Relaxed crystal structures

ZrSnTe4 (P2/m), relaxed in r2SCAN:
{"group": "P2/m", "cell": {"a": 7.36, "b": 3.984, "c": 6.968, "beta": 89.61}, "sites": [["Zr", "1a", 0, 0, 0], ["Sn", "1e", 0.5, 0.5, 0], ["Te", "2m", 0.3199, 0, 0.2489], ["Te", "2n", 0.8362, 0.5, 0.2521]]}
